Relaxed surfaces of FeCo5Ga2 (I4/mmm)

Miller indices refer to the conventional cell with roughly a = 4.0 Å, c = 11.4 Å. A slab's termination, or an adsorbate's site, needn't be the most stable one. Unless it was free, the lattice is the bulk crystal's, which may come from another functional.

A (100) slab (25 Co, 5 Fe and 10 Ga atoms, net moment 54.3 μB), relaxed in r2SCAN:
40
Lattice="4.0465 0 0 0 11.3148 0 0 0 22.233" pbc="T T F"
Ga 0 2.866 6.859
Ga 0 8.449 6.859
Fe 0 0 7.076
Co 2.023 4.319 7.119
Co 2.023 6.996 7.119
Co 2.023 1.412 7.178
Co 0 5.657 7.16
Co 2.023 9.903 7.178
Co 2.023 0 9.057
Co 0 1.343 9.078
Ga 2.023 2.844 9.124
Co 0 4.296 9.112
Fe 2.023 5.657 9.069
Co 0 7.019 9.112
Ga 2.023 8.471 9.124
Co 0 9.972 9.078
Fe 0 0 11.116
Co 2.023 1.342 11.116
Ga 0 2.812 11.116
Co 2.023 4.324 11.116
Co 0 5.657 11.116
Co 2.023 6.991 11.116
Ga 0 8.503 11.116
Co 2.023 9.973 11.116
Ga 2.023 2.844 13.109
Co 0 4.296 13.121
Co 0 7.019 13.121
Ga 2.023 8.471 13.109
Co 2.023 0 13.176
Co 0 1.343 13.155
Fe 2.023 5.657 13.164
Co 0 9.972 13.155
Co 2.023 1.412 15.055
Co 2.023 4.319 15.114
Co 0 5.657 15.073
Co 2.023 6.996 15.114
Co 2.023 9.903 15.055
Fe 0 0 15.157
Ga 0 2.866 15.374
Ga 0 8.449 15.374

A (100) slab with O added as an adsorbate (50 Co, 10 Fe, 20 Ga and 1 O atoms, net moment 110 μB), relaxed in r2SCAN with the first 48 atoms held:
81
Lattice="8.093 0 0 0 11.3148 0 0 0 22.233" pbc="T T F"
Ga 0 2.866 5.609
Ga 4.046 2.866 5.609
Ga 0 8.449 5.609
Ga 4.046 8.449 5.609
Fe 0 0 5.826
Fe 4.046 0 5.826
Co 2.023 1.412 5.928
Co 6.07 1.412 5.928
Co 2.023 4.319 5.869
Co 6.07 4.319 5.869
Co 0 5.657 5.91
Co 4.046 5.657 5.91
Co 2.023 6.996 5.869
Co 6.07 6.996 5.869
Co 2.023 9.903 5.928
Co 6.07 9.903 5.928
Co 2.023 0 7.807
Co 6.07 0 7.807
Co 0 1.343 7.828
Co 4.046 1.343 7.828
Fe 2.023 5.657 7.819
Fe 6.07 5.657 7.819
Co 0 9.972 7.828
Co 4.046 9.972 7.828
Ga 2.023 2.844 7.874
Ga 6.07 2.844 7.874
Co 0 4.296 7.862
Co 4.046 4.296 7.862
Co 0 7.019 7.862
Co 4.046 7.019 7.862
Ga 2.023 8.471 7.874
Ga 6.07 8.471 7.874
Fe 0 0 9.866
Fe 4.046 0 9.866
Co 2.023 1.342 9.866
Co 6.07 1.342 9.866
Ga 0 2.812 9.866
Ga 4.046 2.812 9.866
Co 2.023 4.324 9.866
Co 6.07 4.324 9.866
Co 0 5.657 9.866
Co 4.046 5.657 9.866
Co 2.023 6.991 9.866
Co 6.07 6.991 9.866
Ga 0 8.503 9.866
Ga 4.046 8.503 9.866
Co 2.023 9.973 9.866
Co 6.07 9.973 9.866
Ga 6.074 2.851 11.845
Ga 6.074 8.464 11.845
Co 2.032 0 11.884
Co 6.092 0 11.929
Co 0.01 1.343 11.924
Co 4.05 1.341 11.917
Ga 2.026 2.836 11.872
Co 0.004 4.302 11.861
Co 4.05 4.299 11.864
Fe 2.028 5.657 11.91
Fe 6.071 5.657 11.905
Co 0.004 7.012 11.861
Co 4.05 7.016 11.864
Ga 2.026 8.479 11.872
Co 0.01 9.971 11.924
Co 4.05 9.974 11.917
Co 6.074 1.432 13.802
Co 0.012 5.657 13.821
Co 4.042 5.657 13.823
Co 6.074 9.883 13.802
Fe 4.125 0 13.916
Co 2.046 1.401 13.874
Co 2.029 4.308 13.855
Co 6.069 4.329 13.856
Co 2.029 7.007 13.855
Co 6.069 6.986 13.856
Co 2.046 9.914 13.874
Fe 8.034 0 13.983
Ga 4.058 2.877 14.111
Ga 8.086 2.915 14.097
Ga 4.058 8.438 14.111
Ga 8.086 8.4 14.097
O 1.535 0 15.013

A (100) slab with O added as an adsorbate (50 Co, 10 Fe, 20 Ga and 1 O atoms, net moment 110 μB), relaxed in r2SCAN with the first 48 atoms held:
81
Lattice="8.093 0 0 0 11.3148 0 0 0 22.233" pbc="T T F"
Ga 0 2.866 5.609
Ga 4.046 2.866 5.609
Ga 0 8.449 5.609
Ga 4.046 8.449 5.609
Fe 0 0 5.826
Fe 4.046 0 5.826
Co 2.023 1.412 5.928
Co 6.07 1.412 5.928
Co 2.023 4.319 5.869
Co 6.07 4.319 5.869
Co 0 5.657 5.91
Co 4.046 5.657 5.91
Co 2.023 6.996 5.869
Co 6.07 6.996 5.869
Co 2.023 9.903 5.928
Co 6.07 9.903 5.928
Co 2.023 0 7.807
Co 6.07 0 7.807
Co 0 1.343 7.828
Co 4.046 1.343 7.828
Fe 2.023 5.657 7.819
Fe 6.07 5.657 7.819
Co 0 9.972 7.828
Co 4.046 9.972 7.828
Ga 2.023 2.844 7.874
Ga 6.07 2.844 7.874
Co 0 4.296 7.862
Co 4.046 4.296 7.862
Co 0 7.019 7.862
Co 4.046 7.019 7.862
Ga 2.023 8.471 7.874
Ga 6.07 8.471 7.874
Fe 0 0 9.866
Fe 4.046 0 9.866
Co 2.023 1.342 9.866
Co 6.07 1.342 9.866
Ga 0 2.812 9.866
Ga 4.046 2.812 9.866
Co 2.023 4.324 9.866
Co 6.07 4.324 9.866
Co 0 5.657 9.866
Co 4.046 5.657 9.866
Co 2.023 6.991 9.866
Co 6.07 6.991 9.866
Ga 0 8.503 9.866
Ga 4.046 8.503 9.866
Co 2.023 9.973 9.866
Co 6.07 9.973 9.866
Ga 6.063 2.833 11.845
Ga 6.063 8.481 11.845
Co 2.02 0 11.916
Co 6.071 0 11.915
Co 4.044 1.339 11.893
Co 8.09 1.34 11.894
Ga 2.024 2.852 11.863
Co 4.042 4.309 11.906
Co 8.082 4.289 11.871
Fe 2.004 5.657 11.91
Fe 6.065 5.657 11.914
Co 4.042 7.005 11.906
Co 8.082 7.025 11.871
Ga 2.024 8.462 11.863
Co 4.044 9.975 11.893
Co 8.09 9.975 11.894
Co 2.019 1.408 13.8
Co 6.087 1.395 13.801
Co 6.05 4.296 13.847
Co 8.04 5.657 13.812
Co 6.05 7.019 13.847
Co 2.019 9.907 13.8
Co 6.087 9.92 13.801
Fe 0.009 0 13.897
Fe 4.046 0 13.896
Co 2.022 4.297 13.921
Co 4.117 5.657 13.918
Co 2.022 7.018 13.921
Ga 4.059 2.773 14.102
Ga 8.091 2.848 14.098
Ga 4.059 8.542 14.102
Ga 8.091 8.467 14.098
O 2.613 5.657 15.046

A (100) slab (50 Co, 10 Fe and 20 Ga atoms, net moment 109.1 μB), relaxed in r2SCAN with the first 48 atoms held:
80
Lattice="8.093 0 0 0 11.3148 0 0 0 22.233" pbc="T T F"
Ga 0 2.866 5.609
Ga 4.046 2.866 5.609
Ga 0 8.449 5.609
Ga 4.046 8.449 5.609
Fe 0 0 5.826
Fe 4.046 0 5.826
Co 2.023 1.412 5.928
Co 6.07 1.412 5.928
Co 2.023 4.319 5.869
Co 6.07 4.319 5.869
Co 0 5.657 5.91
Co 4.046 5.657 5.91
Co 2.023 6.996 5.869
Co 6.07 6.996 5.869
Co 2.023 9.903 5.928
Co 6.07 9.903 5.928
Co 2.023 0 7.807
Co 6.07 0 7.807
Co 0 1.343 7.828
Co 4.046 1.343 7.828
Fe 2.023 5.657 7.819
Fe 6.07 5.657 7.819
Co 0 9.972 7.828
Co 4.046 9.972 7.828
Ga 2.023 2.844 7.874
Ga 6.07 2.844 7.874
Co 0 4.296 7.862
Co 4.046 4.296 7.862
Co 0 7.019 7.862
Co 4.046 7.019 7.862
Ga 2.023 8.471 7.874
Ga 6.07 8.471 7.874
Fe 0 0 9.866
Fe 4.046 0 9.866
Co 2.023 1.342 9.866
Co 6.07 1.342 9.866
Ga 0 2.812 9.866
Ga 4.046 2.812 9.866
Co 2.023 4.324 9.866
Co 6.07 4.324 9.866
Co 0 5.657 9.866
Co 4.046 5.657 9.866
Co 2.023 6.991 9.866
Co 6.07 6.991 9.866
Ga 0 8.503 9.866
Ga 4.046 8.503 9.866
Co 2.023 9.973 9.866
Co 6.07 9.973 9.866
Co 2.023 0 11.924
Co 6.07 0 11.923
Co 0 1.343 11.906
Co 4.046 1.343 11.906
Ga 2.023 2.843 11.855
Ga 6.07 2.843 11.855
Co 0 4.296 11.872
Co 4.047 4.296 11.872
Fe 2.023 5.657 11.915
Fe 6.07 5.657 11.913
Co 0 7.019 11.872
Co 4.047 7.019 11.872
Ga 2.023 8.472 11.854
Ga 6.07 8.472 11.855
Co 0 9.972 11.906
Co 4.046 9.972 11.906
Co 2.023 1.412 13.807
Co 6.07 1.409 13.807
Co 0.002 5.657 13.821
Co 4.045 5.657 13.821
Co 2.023 9.9 13.807
Co 6.07 9.905 13.807
Fe 0.001 -0.001 13.906
Fe 4.046 -0.001 13.906
Co 2.023 4.317 13.863
Co 6.07 4.318 13.863
Co 2.023 6.997 13.863
Co 6.07 6.996 13.863
Ga 0 2.863 14.125
Ga 4.047 2.863 14.125
Ga -0.001 8.451 14.125
Ga 4.047 8.451 14.125

A (100) slab (30 Co, 6 Fe and 12 Ga atoms, net moment 65.3 μB), relaxed in r2SCAN:
48
Lattice="4.0465 0 0 0 11.3148 0 0 0 24.2562" pbc="T T F"
Ga 0 2.875 6.847
Ga 0 8.44 6.847
Fe 0 0 7.069
Co 2.023 4.323 7.123
Co 2.023 6.992 7.123
Co 2.023 1.415 7.173
Co 0 5.657 7.166
Co 2.023 9.9 7.173
Co 2.023 0 9.045
Co 0 1.35 9.068
Ga 2.023 2.85 9.124
Co 0 4.297 9.124
Fe 2.023 5.657 9.079
Co 0 7.017 9.124
Ga 2.023 8.465 9.124
Co 0 9.965 9.068
Fe 0 0 11.076
Co 2.023 1.345 11.114
Ga 0 2.822 11.122
Co 2.023 4.322 11.136
Co 0 5.657 11.126
Co 2.023 6.993 11.136
Ga 0 8.493 11.122
Co 2.023 9.97 11.114
Co 2.023 0 13.13
Co 0 1.335 13.12
Ga 2.023 2.836 13.134
Co 0 4.312 13.143
Co 0 7.002 13.143
Ga 2.023 8.479 13.134
Co 0 9.98 13.12
Fe 2.023 5.657 13.18
Co 2.023 1.36 15.132
Ga 0 2.808 15.133
Ga 0 8.507 15.133
Co 2.023 9.955 15.132
Fe 0 0 15.177
Co 2.023 4.307 15.188
Co 0 5.657 15.212
Co 2.023 7.008 15.188
Co 2.023 0 17.091
Co 0 1.335 17.133
Co 0 4.243 17.083
Co 0 7.072 17.083
Co 0 9.98 17.133
Fe 2.023 5.657 17.187
Ga 2.023 2.783 17.409
Ga 2.023 8.532 17.409

A (001) slab (10 Co, 2 Fe and 4 Ga atoms, net moment 21.8 μB), relaxed in r2SCAN:
16
Lattice="4.0465 0 0 0 4.0465 0 0 0 25.4523" pbc="T T F"
Ga 0 0 7.203
Co 2.023 0 8.558
Co 0 2.023 8.558
Fe 0 0 9.915
Co 2.023 2.023 9.864
Co 2.023 0 11.243
Co 0 2.023 11.243
Ga 0 0 12.737
Ga 2.023 2.023 12.715
Co 2.023 0 14.209
Co 0 2.023 14.209
Fe 2.023 2.023 15.537
Co 0 0 15.588
Co 2.023 0 16.894
Co 0 2.023 16.894
Ga 2.023 2.023 18.249

A (114) slab (30 Co, 6 Fe and 12 Ga atoms, net moment 65.6 μB), relaxed in r2SCAN:
48
Lattice="5.7226 0 0 2.8613 8.047 0 0 0 24.2949" pbc="T T F"
Ga 2.861 4.003 7.035
Ga 5.723 3.973 7.033
Co 1.456 1.922 7.111
Co 4.267 1.922 7.111
Fe 2.861 8.041 7.146
Co 4.311 6.05 7.193
Co 7.134 6.05 7.193
Co 5.723 8.03 7.215
Ga 2.861 1.981 9.126
Ga 5.723 1.993 9.109
Co 2.861 5.982 9.088
Fe 5.723 6.011 9.12
Co 4.269 7.963 9.109
Co 7.176 7.963 9.109
Co 4.294 4.043 9.212
Co 7.151 4.043 9.212
Fe 2.861 3.98 11.148
Co 5.723 3.98 11.144
Co 4.29 5.944 11.092
Co 7.155 5.944 11.092
Ga 5.723 7.998 11.146
Co 1.431 2.012 11.187
Co 4.292 2.012 11.187
Ga 2.861 7.999 11.156
Fe 5.723 1.94 13.147
Co 1.43 3.908 13.108
Co 4.292 3.908 13.108
Ga 2.861 5.968 13.139
Ga 5.723 5.969 13.149
Co 2.861 1.94 13.151
Co 4.29 8.023 13.203
Co 7.155 8.023 13.203
Co 1.433 1.877 15.083
Co 4.29 1.877 15.083
Ga 2.861 3.927 15.186
Ga 5.723 3.939 15.168
Co 4.269 6.004 15.186
Co 7.176 6.004 15.186
Co 2.861 7.985 15.207
Fe 5.723 7.956 15.175
Fe 2.861 5.926 17.149
Co 5.723 5.937 17.08
Co 4.311 7.918 17.102
Co 7.134 7.918 17.102
Co 4.317 3.998 17.184
Co 7.128 3.998 17.184
Ga 2.861 1.947 17.262
Ga 5.723 1.917 17.26

A (101) slab (30 Co, 6 Fe and 12 Ga atoms, net moment 67 μB), relaxed in r2SCAN:
48
Lattice="4.0465 0 0 0 12.0166 0 0 0 25.5705" pbc="T T F"
Fe 0 0.127 7.253
Co 2.023 1.353 7.771
Ga 0 2.79 7.8
Co 0 7.399 7.769
Ga 2.023 8.842 7.841
Co 2.023 4.042 8.527
Co 0 10.059 8.523
Co 0 5.263 8.949
Co 2.023 11.298 8.882
Co 2.023 6.577 9.25
Co 0 0.593 9.482
Ga 2.023 1.991 10.035
Ga 0 8.007 10.035
Co 0 3.339 10.438
Co 2.023 9.364 10.436
Fe 2.023 4.654 10.827
Fe 0 10.64 10.854
Co 0 5.902 11.313
Co 2.023 11.891 11.318
Ga 2.023 7.295 11.804
Ga 0 1.296 11.868
Co 2.023 2.72 12.368
Co 0 8.697 12.38
Co 0 3.97 12.785
Co 2.023 9.967 12.785
Co 2.023 5.24 13.19
Co 0 11.218 13.202
Ga 2.023 0.624 13.703
Ga 0 6.642 13.766
Co 0 2.046 14.253
Co 2.023 8.035 14.257
Fe 2.023 3.297 14.716
Fe 0 9.283 14.743
Co 0 4.573 15.134
Co 2.023 10.598 15.132
Ga 2.023 5.93 15.536
Ga 0 11.947 15.536
Co 2.023 1.327 16.089
Co 0 7.36 16.321
Co 2.023 8.674 16.621
Co 0 2.639 16.688
Co 2.023 3.878 17.047
Co 0 9.896 17.043
Ga 0 5.095 17.729
Co 0 0.567 17.799
Co 2.023 6.538 17.801
Ga 2.023 11.147 17.771
Fe 2.023 1.793 18.317
